Relaxed surfaces of ScV2O4 (P3121)

Miller indices refer to the conventional cell with roughly a = 6.0 Å, c = 7.3 Å. A slab's termination, or an adsorbate's site, needn't be the most stable one. Unless it was free, the lattice is the bulk crystal's, which may come from another functional.

A (0001) slab (48 O, 12 Sc and 24 V atoms), relaxed in r2SCAN with the first 36 atoms held:
84
Lattice="6.001 0 0 0 10.3941 0 0 0 29.5475" pbc="T T F"
O 3.953 1.795 12.268
O 1.1 1.906 12.333
O 2.425 4.2 12.333
O 0.953 6.992 12.268
O 4.101 7.103 12.333
O 5.426 9.397 12.333
O 5.579 4.321 12.397
O 2.579 9.518 12.397
V 2.476 0.886 13.46
V 5.476 6.083 13.46
V 0.996 3.496 13.646
Sc 3.924 3.598 13.553
V 3.996 8.693 13.646
Sc 0.923 8.795 13.553
O 2.47 2.526 14.71
O 5.47 7.723 14.71
O 1.151 0 14.774
O 3.801 0 14.774
O 5.47 2.671 14.838
O 0.8 5.197 14.774
O 4.152 5.197 14.774
O 2.47 7.868 14.838
V 3.996 1.701 15.902
V 0.996 6.898 15.902
Sc 0.923 1.599 15.994
Sc 3.924 6.796 15.994
V 5.476 4.311 16.087
V 2.476 9.509 16.087
O 2.579 0.876 17.151
O 5.426 0.997 17.215
O 4.101 3.292 17.215
O 5.579 6.073 17.151
O 2.425 6.194 17.215
O 1.1 8.489 17.215
O 0.953 3.402 17.279
O 3.953 8.599 17.279
O 2.57 0.896 7.588
O 5.571 6.093 7.588
O 5.426 2.58 7.687
O 2.425 7.777 7.687
V 3.973 1.729 8.556
V 0.972 6.927 8.556
Sc 0.937 1.688 8.65
V 5.457 4.404 8.734
Sc 3.938 6.884 8.65
V 2.457 9.601 8.734
O 5.388 0.969 9.798
O 4.032 3.274 9.809
O 2.388 6.166 9.798
O 1.032 8.471 9.809
O 0.962 3.38 9.917
O 3.963 8.577 9.917
O 2.592 0.871 9.993
O 5.593 6.068 9.993
V 2.537 2.607 11.052
Sc 1.137 5.194 11.111
V 5.537 7.804 11.052
Sc 4.138 10.391 11.111
V 5.491 2.587 11.156
V 2.49 7.784 11.157
Sc 4.138 0.003 18.436
V 2.49 2.61 18.391
Sc 1.137 5.2 18.436
V 5.491 7.807 18.391
V 5.537 2.591 18.496
V 2.537 7.788 18.496
O 3.963 1.817 19.63
O 5.593 4.326 19.554
O 0.962 7.015 19.63
O 2.592 9.523 19.554
O 1.032 1.923 19.738
O 2.388 4.228 19.75
O 4.033 7.12 19.738
O 5.388 9.425 19.75
V 2.457 0.793 20.813
V 5.457 5.99 20.813
Sc 3.938 3.51 20.897
Sc 0.937 8.707 20.897
V 0.972 3.468 20.992
V 3.973 8.665 20.992
O 2.425 2.617 21.86
O 5.425 7.814 21.86
O 5.57 4.301 21.959
O 2.57 9.498 21.959

A (10-11) slab (72 O, 18 Sc and 36 V atoms), relaxed in r2SCAN with the first 48 atoms held:
126
Lattice="6.001 0 0 0 17.9607 0 0 0 27.593" pbc="T T F"
Sc 4.155 3.982 11.688
O 2.47 8.378 11.71
O 5.47 8.566 11.666
Sc 1.154 12.962 11.688
O 5.47 17.358 11.71
O 2.47 17.547 11.666
V 2.476 6.409 12.325
V 5.476 15.39 12.325
O 1.1 1.884 12.536
O 3.953 2 12.483
O 4.101 10.864 12.536
O 0.953 10.98 12.483
O 2.579 4.523 13.146
V 3.996 8.873 13.073
O 5.579 13.503 13.146
V 0.996 17.853 13.073
O 5.426 4.4 13.208
Sc 0.923 8.889 13.21
O 2.425 13.381 13.208
Sc 3.924 17.869 13.21
V 5.53 2.409 13.744
V 2.529 11.389 13.744
O 1.151 6.968 13.808
O 3.801 6.968 13.808
O 0.8 15.949 13.808
O 4.152 15.949 13.808
V 2.529 2.547 13.871
V 5.53 11.527 13.871
O 2.425 0.556 14.407
Sc 0.923 5.047 14.405
O 5.426 9.536 14.407
Sc 3.924 14.028 14.405
O 5.579 0.433 14.469
V 3.996 5.064 14.542
O 2.579 9.414 14.469
V 0.996 14.044 14.542
O 0.953 2.956 15.132
O 4.101 3.072 15.079
O 3.953 11.937 15.132
O 1.1 12.053 15.079
V 2.476 7.527 15.29
V 5.476 16.507 15.29
Sc 1.154 0.974 15.927
O 5.47 5.37 15.949
O 2.47 5.559 15.905
Sc 4.155 9.955 15.927
O 2.47 14.351 15.949
O 5.47 14.539 15.905
O 2.446 2.477 7.627
Sc 1.052 6.958 7.631
O 5.446 11.458 7.627
Sc 4.053 15.939 7.631
V 2.602 0.562 8.118
V 5.602 9.542 8.118
O 4.02 4.88 8.255
O 0.964 5.063 8.27
O 1.019 13.861 8.255
O 3.965 14.043 8.27
V 3.844 3.039 8.717
V 0.843 12.019 8.717
O 2.45 7.457 8.889
O 5.56 7.566 8.86
O 5.45 16.437 8.889
O 2.559 16.546 8.86
Sc 0.978 3.009 9.009
Sc 3.979 11.989 9.009
O 1.149 1.027 9.525
V 2.567 5.463 9.539
O 4.15 10.008 9.525
V 5.567 14.443 9.539
O 3.853 1.108 9.555
V 5.424 5.556 9.551
O 0.853 10.088 9.555
V 2.424 14.536 9.551
O 5.338 3.566 10.068
O 2.338 12.547 10.068
O 2.582 3.484 10.243
Sc 3.937 8.109 10.196
O 5.582 12.464 10.243
Sc 0.936 17.089 10.196
V 1.008 8.095 10.308
V 4.008 17.075 10.308
O 1.073 6.099 10.773
O 4.073 15.08 10.773
O 3.966 5.996 10.908
O 0.965 14.977 10.908
V 2.477 1.557 11.053
V 5.478 10.538 11.053
V 5.469 3.418 16.52
V 2.469 12.398 16.52
O 1.036 7.819 16.794
O 3.882 8 16.801
O 4.036 16.799 16.794
O 0.881 16.98 16.801
O 5.581 1.489 17.367
V 0.986 5.86 17.358
Sc 3.915 5.901 17.434
O 2.581 10.47 17.367
V 3.987 14.841 17.358
Sc 0.914 14.882 17.434
O 2.375 1.403 17.528
O 5.376 10.383 17.528
O 0.942 3.854 17.971
O 3.943 12.834 17.971
O 4.169 3.973 18.063
V 5.571 8.361 18.12
O 1.168 12.953 18.063
V 2.571 17.341 18.12
V 2.392 8.326 18.236
V 5.393 17.306 18.236
Sc 4.012 2.001 18.602
O 2.431 6.479 18.619
Sc 1.011 10.981 18.602
O 5.431 15.46 18.619
O 5.538 6.353 18.67
O 2.538 15.334 18.67
V 0.888 1.818 18.853
V 3.889 10.799 18.853
V 5.691 4.465 19.232
V 2.691 13.445 19.232
O 0.996 0.021 19.256
O 3.986 0.061 19.253
O 0.985 9.041 19.253
O 3.996 9.001 19.256
O 5.567 2.629 19.92
O 2.567 11.61 19.92

A (10-11) slab (72 O, 18 Sc and 36 V atoms), relaxed in r2SCAN with the first 48 atoms held:
126
Lattice="6.001 0 0 0 17.9607 0 0 0 27.6151" pbc="T T F"
Sc 1.154 0.974 11.688
O 5.47 5.37 11.71
O 2.47 5.559 11.666
Sc 4.155 9.955 11.688
O 2.47 14.351 11.71
O 5.47 14.539 11.666
V 5.476 3.402 12.325
V 2.476 12.382 12.325
O 1.1 7.856 12.536
O 3.953 7.973 12.483
O 4.101 16.837 12.536
O 0.953 16.953 12.483
O 5.579 1.515 13.146
V 0.996 5.865 13.073
O 2.579 10.495 13.146
V 3.996 14.845 13.073
O 2.425 1.393 13.208
Sc 3.924 5.882 13.21
O 5.426 10.373 13.208
Sc 0.923 14.862 13.21
V 5.53 8.382 13.744
V 2.529 17.362 13.744
O 0.8 3.961 13.808
O 4.152 3.961 13.808
O 1.151 12.941 13.808
O 3.801 12.941 13.808
V 2.529 8.52 13.871
V 5.53 17.5 13.871
Sc 3.924 2.04 14.405
O 2.425 6.528 14.407
Sc 0.923 11.02 14.405
O 5.426 15.509 14.407
V 0.996 2.056 14.542
O 5.579 6.406 14.469
V 3.996 11.037 14.542
O 2.579 15.387 14.469
O 1.1 0.065 15.079
O 0.953 8.929 15.132
O 4.101 9.045 15.079
O 3.953 17.909 15.132
V 5.476 4.519 15.29
V 2.476 13.5 15.29
O 2.47 2.363 15.949
O 5.47 2.551 15.905
Sc 1.154 6.947 15.927
O 5.47 11.343 15.949
O 2.47 11.531 15.905
Sc 4.155 15.927 15.927
Sc 4.073 3.92 7.6
O 2.52 8.346 7.676
O 5.539 17.324 7.666
O 3.975 2.02 8.215
V 2.713 6.535 8.241
O 1.009 1.911 8.266
O 3.987 10.931 8.333
O 0.984 10.868 8.368
V 5.676 15.463 8.368
V 0.882 0.124 8.734
V 3.878 9.159 8.742
O 2.574 4.552 8.837
O 5.433 4.442 8.889
O 5.536 13.576 8.946
Sc 0.996 8.928 9.033
O 2.436 13.439 8.988
Sc 4.015 17.936 8.987
V 2.378 11.603 9.378
O 1.19 6.937 9.55
V 5.571 11.57 9.502
O 4.149 15.98 9.529
V 5.505 2.449 9.553
V 2.504 2.555 9.559
O 3.897 7.089 9.625
O 0.954 16.093 9.603
O 2.377 0.568 10.067
O 5.354 9.536 10.072
O 5.584 0.469 10.249
Sc 0.93 5.049 10.21
O 2.574 9.449 10.242
Sc 3.913 14.032 10.179
V 3.992 5.102 10.283
V 0.986 14.078 10.252
O 4.061 3.132 10.816
O 3.875 11.917 10.798
O 1.027 12.115 10.815
O 0.965 2.966 10.887
V 2.477 7.523 11.084
V 5.48 16.504 11.069
V 2.477 0.398 16.531
V 5.48 9.378 16.546
O 0.965 4.955 16.728
O 4.061 4.789 16.799
O 1.027 13.767 16.8
O 3.875 13.965 16.817
V 3.992 2.819 17.332
Sc 0.93 2.872 17.405
O 5.583 7.452 17.366
V 0.986 11.804 17.363
Sc 3.913 11.85 17.436
O 2.573 16.433 17.373
O 2.377 7.353 17.548
O 5.353 16.346 17.543
O 3.897 0.832 17.99
O 0.954 9.789 18.012
O 1.19 0.984 18.065
V 2.504 5.367 18.056
V 5.505 5.472 18.062
O 4.149 9.902 18.086
V 5.571 14.312 18.113
V 2.378 14.279 18.237
Sc 4.015 7.946 18.628
O 2.436 12.443 18.627
Sc 0.996 16.954 18.582
O 5.433 3.479 18.726
O 5.536 12.305 18.669
O 2.574 3.369 18.778
V 0.882 7.797 18.881
V 3.878 16.723 18.873
V 5.676 10.419 19.247
O 0.985 15.014 19.248
O 1.009 6.01 19.349
O 3.986 14.95 19.282
V 2.713 1.386 19.374
O 3.975 5.901 19.4
O 5.539 8.558 19.949
O 2.52 17.536 19.939
Sc 4.073 4.001 20.015

A (0001) slab (48 O, 12 Sc and 24 V atoms, net moment 4.1 μB), relaxed in r2SCAN with the first 34 atoms held:
84
Lattice="6.001 0 0 0 10.3941 0 0 0 29.5475" pbc="T T F"
V 3.996 1.701 12.24
V 0.996 6.898 12.24
Sc 0.923 1.599 12.333
Sc 3.924 6.796 12.333
V 5.476 4.311 12.425
V 2.476 9.509 12.425
O 2.579 0.876 13.489
O 5.579 6.073 13.489
O 5.426 0.997 13.553
O 4.101 3.292 13.553
O 0.953 3.402 13.617
O 2.425 6.194 13.553
O 1.1 8.489 13.553
O 3.953 8.599 13.617
V 2.529 2.61 14.681
V 5.53 7.807 14.681
Sc 4.155 0 14.774
Sc 1.154 5.197 14.774
V 5.53 2.587 14.867
V 2.529 7.784 14.867
O 3.953 1.795 15.93
O 0.953 6.992 15.93
O 1.1 1.906 15.994
O 2.425 4.2 15.994
O 4.101 7.103 15.994
O 5.426 9.397 15.994
O 5.579 4.321 16.058
O 2.579 9.518 16.058
V 2.476 0.886 17.122
V 5.476 6.083 17.122
Sc 3.924 3.598 17.215
Sc 0.923 8.795 17.215
V 0.996 3.496 17.308
V 3.996 8.693 17.308
Sc 4.08 0.012 7.695
V 5.602 2.439 7.84
V 2.409 6.13 8.471
O 3.947 1.727 8.698
O 0.915 7.014 8.662
O 2.545 9.594 8.719
O 5.49 4.224 8.757
O 2.441 4.37 8.783
O 5.297 9.432 8.763
O 1.109 1.871 8.879
O 3.982 6.96 8.927
V 2.449 0.937 9.821
V 5.525 5.965 9.79
Sc 0.894 8.787 9.776
Sc 3.889 3.534 9.92
V 0.967 3.57 9.963
V 3.958 8.649 9.95
O 5.481 7.688 11.005
O 1.175 0.002 11.081
O 2.435 2.55 11.1
O 0.832 5.2 11.144
O 4.158 5.166 11.14
O 3.764 10.349 11.062
O 5.476 2.678 11.194
O 2.476 7.888 11.159
O 1.158 0.031 18.407
O 2.476 2.519 18.354
O 5.435 2.647 18.448
O 5.477 7.704 18.389
O 3.832 10.391 18.403
O 0.764 5.242 18.485
O 4.176 5.195 18.466
O 2.48 7.903 18.543
V 3.967 1.627 19.585
Sc 0.888 1.663 19.627
V 0.957 6.942 19.597
V 5.45 4.26 19.726
Sc 3.894 6.804 19.772
V 2.524 9.626 19.757
O 0.981 8.631 20.621
O 4.109 3.326 20.669
O 5.441 0.827 20.764
O 2.489 0.973 20.79
O 0.947 3.47 20.849
O 5.545 5.997 20.829
O 2.296 6.159 20.785
O 3.916 8.577 20.885
V 5.409 9.461 21.077
V 2.602 2.758 21.708
Sc 1.079 5.185 21.853

A (0001) slab (48 O, 12 Sc and 24 V atoms, net moment 0.1 μB), relaxed in r2SCAN with the first 34 atoms held:
84
Lattice="6.001 0 0 0 10.3941 0 0 0 29.5475" pbc="T T F"
V 3.996 1.701 12.24
V 0.996 6.898 12.24
Sc 0.923 1.599 12.333
Sc 3.924 6.796 12.333
V 5.476 4.311 12.425
V 2.476 9.509 12.425
O 2.579 0.876 13.489
O 5.579 6.073 13.489
O 5.426 0.997 13.553
O 4.101 3.292 13.553
O 0.953 3.402 13.617
O 2.425 6.194 13.553
O 1.1 8.489 13.553
O 3.953 8.599 13.617
V 2.529 2.61 14.681
V 5.53 7.807 14.681
Sc 4.155 0 14.774
Sc 1.154 5.197 14.774
V 5.53 2.587 14.867
V 2.529 7.784 14.867
O 3.953 1.795 15.93
O 0.953 6.992 15.93
O 1.1 1.906 15.994
O 2.425 4.2 15.994
O 4.101 7.103 15.994
O 5.426 9.397 15.994
O 5.579 4.321 16.058
O 2.579 9.518 16.058
V 2.476 0.886 17.122
V 5.476 6.083 17.122
Sc 3.924 3.598 17.215
Sc 0.923 8.795 17.215
V 0.996 3.496 17.308
V 3.996 8.693 17.308
Sc 4.063 0.018 7.683
V 5.748 2.407 7.987
V 2.464 6.21 8.473
O 4.036 1.755 8.647
O 1.235 1.88 8.742
O 5.522 4.211 8.741
O 0.92 7.02 8.666
O 5.353 9.512 8.682
O 2.555 9.596 8.712
O 2.46 4.433 8.83
O 4.029 6.982 8.851
V 5.526 5.982 9.756
Sc 0.865 8.802 9.78
V 2.573 0.863 9.873
Sc 3.903 3.543 9.896
V 1.031 3.604 10.005
V 3.95 8.726 9.982
O 5.465 7.692 10.985
O 2.458 2.522 11.076
O 0.819 5.219 11.138
O 4.17 5.173 11.123
O 1.184 10.384 11.095
O 5.493 2.675 11.187
O 2.459 7.877 11.171
O 3.863 10.372 11.162
O 1.17 0.024 18.425
O 2.492 2.522 18.36
O 0.863 5.219 18.386
O 5.459 7.714 18.376
O 3.819 10.372 18.41
O 5.458 2.676 18.471
O 4.185 5.207 18.453
O 2.464 7.899 18.563
V 4.031 1.593 19.543
V 0.95 6.865 19.566
Sc 0.902 1.654 19.652
V 5.574 4.334 19.674
Sc 3.866 6.789 19.767
V 2.525 9.609 19.791
O 5.46 0.764 20.717
O 1.029 8.609 20.697
O 2.521 0.986 20.806
O 4.235 3.317 20.805
O 5.555 5.995 20.835
O 1.035 3.442 20.901
O 2.352 6.079 20.865
O 3.921 8.571 20.882
V 5.465 9.381 21.075
V 2.747 2.79 21.561
Sc 1.062 5.179 21.864
